Relaxed structures from a DFT study of Co at the Σ5 (210)[001] symmetric tilt grain boundary in fcc Cu

They can include metastable forms and reference structures, such as a clean host or a free molecule. Learned potentials proposed many of the starting structures, and made any amorphous part.

A periodic cell (CoCu180, net moment 1.9 μB), relaxed in r2SCAN with the first 30 atoms held:
181
Lattice="10.727 0 0 3.5757 7.9954 0 0 0 24.6857" pbc="T T T"
Cu 2.682 3.903 0
Cu 6.257 3.903 0
Cu 9.833 3.903 0
Cu 4.47 7.901 0
Cu 8.045 7.901 0
Cu 11.621 7.901 0
Cu 4.47 2.358 1.133
Cu 8.045 2.358 1.133
Cu 11.621 2.358 1.133
Cu 6.257 6.355 1.133
Cu 9.833 6.355 1.133
Cu 13.409 6.355 1.133
Cu 2.682 0.771 1.672
Cu 6.257 0.771 1.672
Cu 9.833 0.771 1.672
Cu 4.47 4.769 1.672
Cu 8.045 4.769 1.672
Cu 11.621 4.769 1.672
Cu 2.682 0.771 23.013
Cu 6.257 0.771 23.013
Cu 9.833 0.771 23.013
Cu 4.47 4.769 23.013
Cu 8.045 4.769 23.013
Cu 11.621 4.769 23.013
Cu 4.47 2.358 23.553
Cu 8.045 2.358 23.553
Cu 11.621 2.358 23.553
Cu 6.257 6.355 23.553
Cu 9.833 6.355 23.553
Cu 13.409 6.355 23.553
Cu 2.682 3.201 2.551
Cu 6.258 3.201 2.553
Cu 9.833 3.201 2.556
Cu 4.468 7.202 2.552
Cu 8.045 7.2 2.553
Cu 11.623 7.201 2.552
Cu 0.891 1.559 3.397
Cu 4.47 1.557 3.392
Cu 8.047 1.558 3.397
Cu 2.683 5.558 3.389
Cu 6.254 5.559 3.392
Cu 9.834 5.56 3.386
Cu 4.468 3.972 4.137
Cu 8.043 3.973 4.138
Cu 11.623 3.974 4.137
Cu 6.252 7.971 4.143
Cu 9.837 7.968 4.145
Cu 13.408 7.972 4.148
Cu 2.682 2.37 4.945
Cu 6.255 2.369 4.946
Cu 4.464 6.372 4.948
Cu 8.042 6.372 4.945
Cu 11.628 6.373 4.946
Cu 9.833 2.371 4.961
Cu 9.835 4.77 5.733
Cu 0.889 0.765 5.773
Cu 4.468 0.757 5.754
Cu 8.049 0.761 5.775
Cu 2.686 4.765 5.755
Cu 6.248 4.762 5.753
Cu 4.466 3.16 6.527
Cu 8.035 3.16 6.522
Cu 11.632 3.164 6.525
Cu 6.245 7.159 6.535
Cu 9.84 7.153 6.538
Cu 13.412 7.167 6.548
Cu 6.245 1.546 7.335
Cu 2.691 1.551 7.337
Cu 4.464 5.561 7.346
Cu 8.032 5.553 7.325
Cu 11.635 5.565 7.335
Cu 9.831 1.557 7.379
Cu 2.696 3.96 8.146
Cu 6.239 3.951 8.137
Cu 9.834 3.974 8.07
Cu 8.042 7.928 8.133
Cu 11.621 7.946 8.181
Cu 4.467 7.956 8.179
Cu 4.469 2.362 8.907
Cu 8.007 2.361 8.892
Cu 11.655 2.365 8.893
Cu 9.827 6.341 8.912
Cu 6.25 6.357 8.912
Cu 13.417 6.38 8.932
Cu 2.724 0.708 9.729
Cu 6.211 0.702 9.722
Cu 4.473 4.737 9.748
Cu 8.016 4.739 9.716
Cu 11.641 4.744 9.721
Cu 9.828 0.736 9.823
Co 9.83 3.217 10.376
Cu 2.714 3.166 10.609
Cu 6.227 3.174 10.609
Cu 4.49 7.136 10.643
Cu 8.044 7.137 10.629
Cu 11.594 7.127 10.638
Cu 1.016 1.539 11.171
Cu 7.909 1.53 11.17
Cu 4.474 1.563 11.203
Cu 2.679 5.533 11.199
Cu 9.818 5.538 11.2
Cu 6.266 5.556 11.206
Cu 4.475 4.007 12.338
Cu 8.038 3.983 12.337
Cu 11.613 3.985 12.335
Cu 13.4 7.783 12.333
Cu 9.782 7.946 12.337
Cu 6.307 7.969 12.339
Cu 9.823 2.156 12.379
Cu 1.046 1.546 13.513
Cu 7.877 1.538 13.514
Cu 4.477 1.568 13.479
Cu 2.68 5.545 13.48
Cu 9.82 5.537 13.483
Cu 6.264 5.565 13.477
Cu 4.488 7.149 14.038
Cu 8.047 7.14 14.05
Cu 11.592 7.136 14.04
Cu 2.725 3.18 14.074
Cu 6.215 3.189 14.077
Cu 9.828 3.246 14.349
Cu 9.826 0.756 14.843
Cu 4.471 4.753 14.938
Cu 2.735 0.714 14.958
Cu 6.203 0.706 14.969
Cu 8.011 4.752 14.969
Cu 11.647 4.754 14.961
Cu 13.414 6.397 15.747
Cu 4.469 2.373 15.778
Cu 7.999 2.371 15.791
Cu 11.661 2.376 15.788
Cu 9.829 6.347 15.769
Cu 6.248 6.367 15.771
Cu 2.697 3.972 16.538
Cu 6.237 3.961 16.549
Cu 4.465 7.967 16.498
Cu 11.622 7.956 16.499
Cu 9.833 3.982 16.624
Cu 8.042 7.932 16.554
Cu 2.691 1.56 17.346
Cu 9.831 1.564 17.301
Cu 4.463 5.572 17.338
Cu 11.637 5.572 17.347
Cu 6.245 1.554 17.351
Cu 8.031 5.56 17.36
Cu 6.243 7.167 18.15
Cu 9.841 7.159 18.145
Cu 13.411 7.176 18.134
Cu 4.466 3.169 18.16
Cu 8.033 3.167 18.163
Cu 11.633 3.172 18.159
Cu 0.888 0.772 18.909
Cu 4.468 0.763 18.93
Cu 8.049 0.767 18.908
Cu 2.687 4.772 18.93
Cu 6.246 4.769 18.932
Cu 9.836 4.777 18.953
Cu 2.682 2.375 19.74
Cu 6.255 2.374 19.74
Cu 9.833 2.376 19.722
Cu 4.463 6.378 19.737
Cu 8.041 6.377 19.739
Cu 11.629 6.378 19.738
Cu 4.468 3.976 20.549
Cu 8.043 3.978 20.547
Cu 11.624 3.978 20.548
Cu 6.252 7.976 20.542
Cu 9.837 7.972 20.539
Cu 13.409 7.977 20.537
Cu 0.89 1.561 21.288
Cu 4.47 1.558 21.294
Cu 8.048 1.561 21.287
Cu 2.683 5.56 21.296
Cu 6.254 5.561 21.294
Cu 9.835 5.563 21.299
Cu 2.681 3.202 22.134
Cu 6.258 3.203 22.133
Cu 9.833 3.202 22.128
Cu 4.468 7.203 22.133
Cu 8.045 7.201 22.132
Cu 11.623 7.202 22.133

A slab (CoCu179, net moment 1.8 μB), relaxed in r2SCAN with the first 30 atoms held:
180
Lattice="10.727 0 0 3.5757 7.9954 0 0 0 36.25" pbc="T T F"
Cu 2.678 0.809 16.051
Cu 6.254 0.809 16.051
Cu 9.829 0.809 16.051
Cu 4.466 4.806 16.051
Cu 8.042 4.806 16.051
Cu 11.617 4.806 16.051
Cu 4.466 2.399 16.594
Cu 8.042 2.399 16.594
Cu 11.617 2.399 16.594
Cu 6.254 6.396 16.594
Cu 9.829 6.396 16.594
Cu 13.405 6.396 16.594
Cu 2.678 3.949 17.728
Cu 6.254 3.949 17.728
Cu 9.829 3.949 17.728
Cu 4.466 7.947 17.728
Cu 8.042 7.947 17.728
Cu 11.617 7.947 17.728
Cu 4.466 2.401 18.861
Cu 8.042 2.401 18.861
Cu 11.617 2.401 18.861
Cu 6.254 6.399 18.861
Cu 9.829 6.399 18.861
Cu 13.405 6.399 18.861
Cu 2.678 0.811 19.405
Cu 6.254 0.811 19.405
Cu 9.829 0.811 19.405
Cu 4.466 4.809 19.405
Cu 8.042 4.809 19.405
Cu 11.617 4.809 19.405
Cu 0.887 1.618 6.489
Cu 4.463 1.618 6.489
Cu 8.039 1.618 6.49
Cu 2.675 5.615 6.49
Cu 6.251 5.616 6.49
Cu 9.826 5.616 6.49
Cu 2.675 3.199 7.163
Cu 6.25 3.199 7.163
Cu 9.826 3.199 7.163
Cu 4.463 7.197 7.163
Cu 8.038 7.197 7.163
Cu 11.614 7.197 7.163
Cu 2.675 0.784 7.912
Cu 6.251 0.784 7.912
Cu 9.826 0.784 7.912
Cu 4.463 4.782 7.912
Cu 8.038 4.782 7.912
Cu 11.614 4.782 7.912
Cu 4.463 2.418 8.767
Cu 8.039 2.418 8.767
Cu 11.615 2.418 8.767
Cu 6.251 6.416 8.767
Cu 9.827 6.416 8.767
Cu 13.402 6.416 8.767
Cu 0.888 0.014 9.56
Cu 4.463 0.014 9.56
Cu 8.039 0.014 9.56
Cu 2.676 4.012 9.56
Cu 6.251 4.012 9.56
Cu 9.827 4.012 9.56
Cu 2.676 1.603 10.35
Cu 6.252 1.603 10.35
Cu 9.828 1.603 10.35
Cu 4.464 5.601 10.35
Cu 8.04 5.601 10.35
Cu 11.616 5.601 10.35
Cu 4.465 3.203 11.158
Cu 8.041 3.203 11.157
Cu 11.616 3.203 11.158
Cu 6.253 7.201 11.158
Cu 9.829 7.201 11.158
Cu 13.404 7.201 11.158
Cu 0.889 0.809 11.952
Cu 4.465 0.809 11.952
Cu 8.04 0.809 11.952
Cu 2.677 4.807 11.952
Cu 6.253 4.807 11.952
Cu 9.828 4.807 11.952
Cu 2.677 2.415 12.756
Cu 6.253 2.415 12.757
Cu 9.828 2.415 12.756
Cu 4.465 6.412 12.757
Cu 8.04 6.413 12.756
Cu 11.616 6.413 12.757
Cu 2.677 0.016 13.565
Cu 6.253 0.016 13.564
Cu 9.828 0.016 13.564
Cu 4.465 4.014 13.564
Cu 8.04 4.013 13.564
Cu 11.616 4.014 13.564
Cu 0.889 1.6 14.327
Cu 4.465 1.601 14.327
Cu 8.041 1.6 14.327
Cu 2.677 5.598 14.327
Cu 6.253 5.598 14.327
Cu 9.829 5.598 14.327
Cu 2.678 3.24 15.162
Cu 6.254 3.24 15.162
Cu 9.829 3.24 15.162
Cu 4.466 7.238 15.162
Cu 8.042 7.238 15.162
Cu 11.617 7.238 15.162
Cu 2.678 3.24 20.293
Cu 6.254 3.24 20.294
Cu 9.83 3.24 20.294
Cu 4.466 7.238 20.293
Cu 8.042 7.238 20.294
Cu 11.617 7.238 20.294
Cu 0.89 1.601 21.133
Cu 4.465 1.601 21.133
Cu 8.041 1.601 21.133
Cu 2.678 5.599 21.133
Cu 6.253 5.599 21.133
Cu 9.828 5.599 21.133
Cu 2.677 0.017 21.886
Cu 6.252 0.017 21.885
Cu 9.828 0.017 21.886
Cu 4.464 4.015 21.885
Cu 8.04 4.015 21.885
Cu 11.616 4.016 21.885
Cu 2.676 2.417 22.702
Cu 6.251 2.416 22.703
Cu 9.828 2.416 22.702
Cu 4.464 6.415 22.703
Cu 8.039 6.415 22.703
Cu 11.615 6.414 22.702
Cu 0.888 0.809 23.508
Cu 4.464 0.809 23.507
Cu 8.039 0.809 23.507
Cu 2.676 4.806 23.508
Cu 6.251 4.808 23.507
Cu 9.827 4.807 23.506
Cu 4.464 3.211 24.29
Cu 8.039 3.21 24.291
Cu 11.614 3.211 24.291
Cu 6.251 7.21 24.296
Cu 9.828 7.207 24.292
Cu 13.402 7.207 24.292
Cu 2.676 1.608 25.104
Cu 6.252 1.607 25.102
Cu 9.825 1.607 25.102
Cu 4.462 5.603 25.103
Cu 8.039 5.604 25.101
Cu 11.615 5.604 25.104
Cu 0.886 0.004 25.908
Cu 4.464 0.003 25.908
Cu 8.038 0.005 25.905
Cu 2.675 3.998 25.909
Cu 6.25 4.001 25.904
Cu 9.826 4.001 25.903
Cu 4.462 2.415 26.695
Cu 8.037 2.417 26.694
Cu 11.613 2.414 26.693
Cu 6.249 6.413 26.695
Cu 9.827 6.412 26.694
Cu 13.399 6.414 26.694
Co 2.674 0.815 27.502
Cu 6.247 0.821 27.491
Cu 9.826 0.822 27.491
Cu 4.459 4.818 27.49
Cu 8.038 4.819 27.488
Cu 11.614 4.816 27.49
Cu 6.25 3.187 28.344
Cu 9.823 3.187 28.344
Cu 4.458 7.184 28.35
Cu 11.612 7.183 28.34
Cu 2.673 3.183 28.354
Cu 8.04 7.183 28.35
Cu 0.882 1.607 29.095
Cu 4.465 1.608 29.096
Cu 8.036 1.607 29.089
Cu 2.67 5.602 29.09
Cu 6.25 5.603 29.084
Cu 9.827 5.6 29.09
Cu 2.673 0.028 29.779
Cu 6.258 0.023 29.769
Cu 9.816 0.024 29.769
Cu 4.465 4.027 29.77
Cu 8.036 4.022 29.767
Cu 11.609 4.021 29.773

A slab (CoCu179, net moment 1.9 μB), relaxed in r2SCAN with the first 30 atoms held:
180
Lattice="10.727 0 0 3.5757 7.9954 0 0 0 36.25" pbc="T T F"
Cu 2.678 0.809 16.051
Cu 6.254 0.809 16.051
Cu 9.829 0.809 16.051
Cu 4.466 4.806 16.051
Cu 8.042 4.806 16.051
Cu 11.617 4.806 16.051
Cu 4.466 2.399 16.594
Cu 8.042 2.399 16.594
Cu 11.617 2.399 16.594
Cu 6.254 6.396 16.594
Cu 9.829 6.396 16.594
Cu 13.405 6.396 16.594
Cu 2.678 3.949 17.728
Cu 6.254 3.949 17.728
Cu 9.829 3.949 17.728
Cu 4.466 7.947 17.728
Cu 8.042 7.947 17.728
Cu 11.617 7.947 17.728
Cu 4.466 2.401 18.861
Cu 8.042 2.401 18.861
Cu 11.617 2.401 18.861
Cu 6.254 6.399 18.861
Cu 9.829 6.399 18.861
Cu 13.405 6.399 18.861
Cu 2.678 0.811 19.405
Cu 6.254 0.811 19.405
Cu 9.829 0.811 19.405
Cu 4.466 4.809 19.405
Cu 8.042 4.809 19.405
Cu 11.617 4.809 19.405
Cu 0.887 1.615 6.49
Cu 4.463 1.615 6.49
Cu 8.039 1.615 6.49
Cu 2.675 5.613 6.49
Cu 6.251 5.613 6.49
Cu 9.826 5.613 6.49
Cu 2.675 3.197 7.164
Cu 6.251 3.197 7.164
Cu 9.826 3.197 7.164
Cu 4.463 7.194 7.164
Cu 8.038 7.195 7.164
Cu 11.614 7.194 7.163
Cu 2.675 0.781 7.912
Cu 6.251 0.781 7.912
Cu 9.826 0.781 7.912
Cu 4.463 4.779 7.912
Cu 8.039 4.779 7.912
Cu 11.614 4.779 7.912
Cu 4.463 2.416 8.767
Cu 8.039 2.415 8.767
Cu 11.614 2.415 8.767
Cu 6.251 6.413 8.767
Cu 9.827 6.413 8.767
Cu 13.402 6.413 8.767
Cu 0.888 0.011 9.56
Cu 4.464 0.011 9.56
Cu 8.039 0.011 9.56
Cu 2.676 4.009 9.56
Cu 6.251 4.009 9.56
Cu 9.827 4.009 9.56
Cu 2.677 1.601 10.351
Cu 6.252 1.601 10.35
Cu 9.828 1.601 10.35
Cu 4.464 5.599 10.351
Cu 8.04 5.599 10.351
Cu 11.616 5.599 10.351
Cu 4.465 3.201 11.158
Cu 8.041 3.201 11.158
Cu 11.616 3.201 11.158
Cu 6.253 7.199 11.158
Cu 9.828 7.199 11.158
Cu 13.404 7.199 11.158
Cu 0.889 0.807 11.952
Cu 4.465 0.807 11.952
Cu 8.04 0.807 11.952
Cu 2.677 4.805 11.952
Cu 6.253 4.805 11.952
Cu 9.828 4.805 11.952
Cu 2.677 2.413 12.757
Cu 6.253 2.413 12.757
Cu 9.828 2.413 12.757
Cu 4.465 6.411 12.757
Cu 8.04 6.411 12.757
Cu 11.616 6.411 12.757
Cu 2.677 0.015 13.565
Cu 6.253 0.015 13.564
Cu 9.828 0.015 13.564
Cu 4.465 4.012 13.564
Cu 8.04 4.012 13.564
Cu 11.616 4.012 13.564
Cu 0.889 1.599 14.327
Cu 4.465 1.6 14.327
Cu 8.041 1.599 14.327
Cu 2.677 5.597 14.327
Cu 6.253 5.597 14.327
Cu 9.828 5.597 14.327
Cu 2.678 3.24 15.162
Cu 6.254 3.24 15.162
Cu 9.829 3.239 15.162
Cu 4.466 7.237 15.162
Cu 8.042 7.237 15.162
Cu 11.617 7.237 15.162
Cu 2.678 3.24 20.294
Cu 6.254 3.24 20.294
Cu 9.83 3.24 20.294
Cu 4.466 7.238 20.294
Cu 8.042 7.238 20.295
Cu 11.617 7.238 20.294
Cu 0.89 1.601 21.133
Cu 4.466 1.602 21.132
Cu 8.041 1.601 21.133
Cu 2.678 5.599 21.133
Cu 6.254 5.599 21.133
Cu 9.829 5.599 21.132
Cu 2.677 0.018 21.886
Cu 6.253 0.018 21.886
Cu 9.828 0.018 21.886
Cu 4.465 4.016 21.885
Cu 8.04 4.016 21.886
Cu 11.616 4.016 21.885
Cu 2.676 2.417 22.702
Cu 6.253 2.416 22.703
Cu 9.828 2.417 22.704
Cu 4.464 6.415 22.703
Cu 8.041 6.415 22.703
Cu 11.615 6.415 22.703
Cu 0.887 0.81 23.508
Cu 4.464 0.81 23.507
Cu 8.04 0.81 23.508
Cu 2.676 4.808 23.508
Cu 6.252 4.808 23.507
Cu 9.828 4.808 23.507
Cu 4.464 3.211 24.291
Cu 8.04 3.211 24.292
Cu 11.616 3.21 24.292
Cu 6.252 7.208 24.291
Cu 9.828 7.209 24.292
Cu 13.403 7.209 24.292
Cu 2.677 1.607 25.102
Cu 6.251 1.608 25.103
Cu 9.827 1.609 25.107
Cu 4.464 5.605 25.103
Cu 8.039 5.605 25.103
Cu 11.615 5.606 25.103
Cu 0.888 0.006 25.904
Cu 4.464 0.004 25.904
Cu 8.038 0.005 25.906
Cu 2.676 4.003 25.903
Cu 6.25 4.003 25.904
Cu 9.827 4.003 25.907
Cu 4.462 2.418 26.693
Cu 8.035 2.419 26.697
Cu 11.617 2.419 26.696
Cu 6.249 6.417 26.693
Cu 9.826 6.413 26.696
Cu 13.402 6.416 26.693
Cu 2.676 0.821 27.489
Cu 6.247 0.821 27.491
Cu 9.827 0.82 27.49
Cu 4.462 4.822 27.491
Cu 8.035 4.823 27.492
Cu 11.617 4.823 27.493
Cu 2.674 3.19 28.343
Cu 6.248 3.19 28.344
Co 9.827 3.189 28.348
Cu 4.463 7.186 28.347
Cu 8.037 7.189 28.342
Cu 11.613 7.188 28.348
Cu 0.893 1.606 29.093
Cu 4.46 1.609 29.09
Cu 8.032 1.605 29.092
Cu 2.675 5.609 29.091
Cu 6.249 5.606 29.09
Cu 9.824 5.607 29.095
Cu 2.679 0.022 29.771
Cu 6.244 0.026 29.773
Cu 9.826 0.035 29.769
Cu 4.461 4.024 29.769
Cu 8.037 4.019 29.777
Cu 11.615 4.022 29.778

A slab (CoCu179, net moment 2 μB), relaxed in r2SCAN with the first 30 atoms held:
180
Lattice="10.727 0 0 3.5757 7.9954 0 0 0 36.25" pbc="T T F"
Cu 2.678 0.809 16.051
Cu 6.254 0.809 16.051
Cu 9.829 0.809 16.051
Cu 4.466 4.806 16.051
Cu 8.042 4.806 16.051
Cu 11.617 4.806 16.051
Cu 4.466 2.399 16.594
Cu 8.042 2.399 16.594
Cu 11.617 2.399 16.594
Cu 6.254 6.396 16.594
Cu 9.829 6.396 16.594
Cu 13.405 6.396 16.594
Cu 2.678 3.949 17.728
Cu 6.254 3.949 17.728
Cu 9.829 3.949 17.728
Cu 4.466 7.947 17.728
Cu 8.042 7.947 17.728
Cu 11.617 7.947 17.728
Cu 4.466 2.401 18.861
Cu 8.042 2.401 18.861
Cu 11.617 2.401 18.861
Cu 6.254 6.399 18.861
Cu 9.829 6.399 18.861
Cu 13.405 6.399 18.861
Cu 2.678 0.811 19.405
Cu 6.254 0.811 19.405
Cu 9.829 0.811 19.405
Cu 4.466 4.809 19.405
Cu 8.042 4.809 19.405
Cu 11.617 4.809 19.405
Cu 0.887 1.603 6.475
Cu 4.461 1.624 6.488
Cu 8.041 1.602 6.476
Cu 2.68 5.614 6.491
Cu 6.247 5.618 6.49
Cu 9.826 5.651 6.488
Co 9.826 3.206 7.12
Cu 2.664 3.199 7.159
Cu 6.263 3.198 7.159
Cu 4.463 7.193 7.166
Cu 8.03 7.208 7.166
Cu 11.624 7.2 7.169
Cu 2.672 0.788 7.915
Cu 6.251 0.785 7.909
Cu 9.83 0.781 7.915
Cu 4.464 4.775 7.91
Cu 8.04 4.791 7.909
Cu 11.612 4.789 7.91
Cu 4.464 2.419 8.764
Cu 8.047 2.418 8.76
Cu 11.607 2.418 8.76
Cu 6.249 6.419 8.769
Cu 9.826 6.424 8.771
Cu 13.406 6.413 8.772
Cu 0.888 0.015 9.565
Cu 4.462 0.018 9.563
Cu 8.04 0.015 9.563
Cu 2.674 4.01 9.557
Cu 6.254 4.011 9.556
Cu 9.827 4.018 9.553
Cu 2.675 1.606 10.35
Cu 6.255 1.605 10.347
Cu 9.828 1.609 10.348
Cu 4.466 5.6 10.35
Cu 8.039 5.606 10.351
Cu 11.616 5.605 10.352
Cu 4.465 3.204 11.155
Cu 8.041 3.206 11.156
Cu 11.615 3.205 11.156
Cu 6.252 7.204 11.16
Cu 9.828 7.204 11.161
Cu 13.406 7.204 11.159
Cu 2.677 4.807 11.95
Cu 6.254 4.807 11.95
Cu 0.888 0.812 11.953
Cu 4.465 0.811 11.953
Cu 8.042 0.811 11.952
Cu 9.828 4.809 11.95
Cu 2.677 2.417 12.756
Cu 6.253 2.416 12.755
Cu 9.828 2.416 12.756
Cu 4.465 6.413 12.757
Cu 8.04 6.414 12.757
Cu 11.617 6.414 12.757
Cu 2.676 0.017 13.565
Cu 6.253 0.017 13.565
Cu 9.829 0.017 13.565
Cu 4.465 4.014 13.562
Cu 8.041 4.014 13.563
Cu 11.616 4.015 13.563
Cu 0.889 1.602 14.327
Cu 4.465 1.602 14.327
Cu 8.041 1.601 14.327
Cu 2.678 5.598 14.326
Cu 6.253 5.598 14.326
Cu 9.828 5.599 14.326
Cu 2.678 3.24 15.161
Cu 6.254 3.24 15.161
Cu 9.83 3.24 15.162
Cu 4.466 7.238 15.162
Cu 8.042 7.239 15.162
Cu 11.617 7.238 15.162
Cu 2.678 3.24 20.294
Cu 6.254 3.24 20.294
Cu 9.829 3.24 20.294
Cu 4.466 7.238 20.294
Cu 8.041 7.238 20.295
Cu 11.617 7.238 20.294
Cu 0.889 1.601 21.133
Cu 4.465 1.601 21.133
Cu 8.041 1.601 21.133
Cu 2.678 5.599 21.133
Cu 6.253 5.599 21.133
Cu 9.829 5.599 21.133
Cu 2.677 0.018 21.886
Cu 6.252 0.018 21.886
Cu 9.828 0.018 21.886
Cu 4.464 4.015 21.885
Cu 8.04 4.016 21.886
Cu 11.616 4.016 21.886
Cu 2.676 2.417 22.703
Cu 6.251 2.417 22.703
Cu 9.827 2.417 22.703
Cu 4.464 6.415 22.703
Cu 8.039 6.415 22.703
Cu 11.615 6.415 22.703
Cu 0.888 0.81 23.508
Cu 4.463 0.81 23.508
Cu 8.039 0.81 23.508
Cu 2.676 4.807 23.508
Cu 6.251 4.807 23.508
Cu 9.827 4.807 23.508
Cu 4.463 3.21 24.292
Cu 8.039 3.21 24.293
Cu 11.615 3.21 24.292
Cu 6.251 7.208 24.292
Cu 9.827 7.208 24.292
Cu 13.402 7.208 24.292
Cu 2.675 1.607 25.103
Cu 6.251 1.607 25.104
Cu 9.826 1.607 25.104
Cu 4.463 5.604 25.104
Cu 8.039 5.604 25.104
Cu 11.614 5.604 25.104
Cu 0.886 0.004 25.905
Cu 4.462 0.004 25.905
Cu 8.038 0.004 25.905
Cu 2.674 4.002 25.905
Cu 6.25 4.002 25.905
Cu 9.826 4.002 25.905
Cu 4.461 2.416 26.695
Cu 8.037 2.416 26.695
Cu 11.613 2.416 26.695
Cu 6.249 6.414 26.695
Cu 9.825 6.414 26.695
Cu 13.4 6.414 26.695
Cu 2.673 0.821 27.49
Cu 6.249 0.821 27.49
Cu 9.824 0.821 27.49
Cu 4.461 4.819 27.49
Cu 8.036 4.819 27.49
Cu 11.612 4.819 27.49
Cu 2.672 3.186 28.345
Cu 6.248 3.186 28.345
Cu 9.824 3.186 28.345
Cu 4.46 7.184 28.345
Cu 8.036 7.184 28.345
Cu 11.612 7.184 28.345
Cu 0.885 1.605 29.09
Cu 4.46 1.605 29.09
Cu 8.036 1.605 29.09
Cu 2.673 5.602 29.09
Cu 6.248 5.602 29.09
Cu 9.824 5.602 29.09
Cu 2.673 0.024 29.768
Cu 6.248 0.024 29.768
Cu 9.824 0.024 29.768
Cu 4.46 4.021 29.768
Cu 8.036 4.021 29.768
Cu 11.612 4.021 29.768
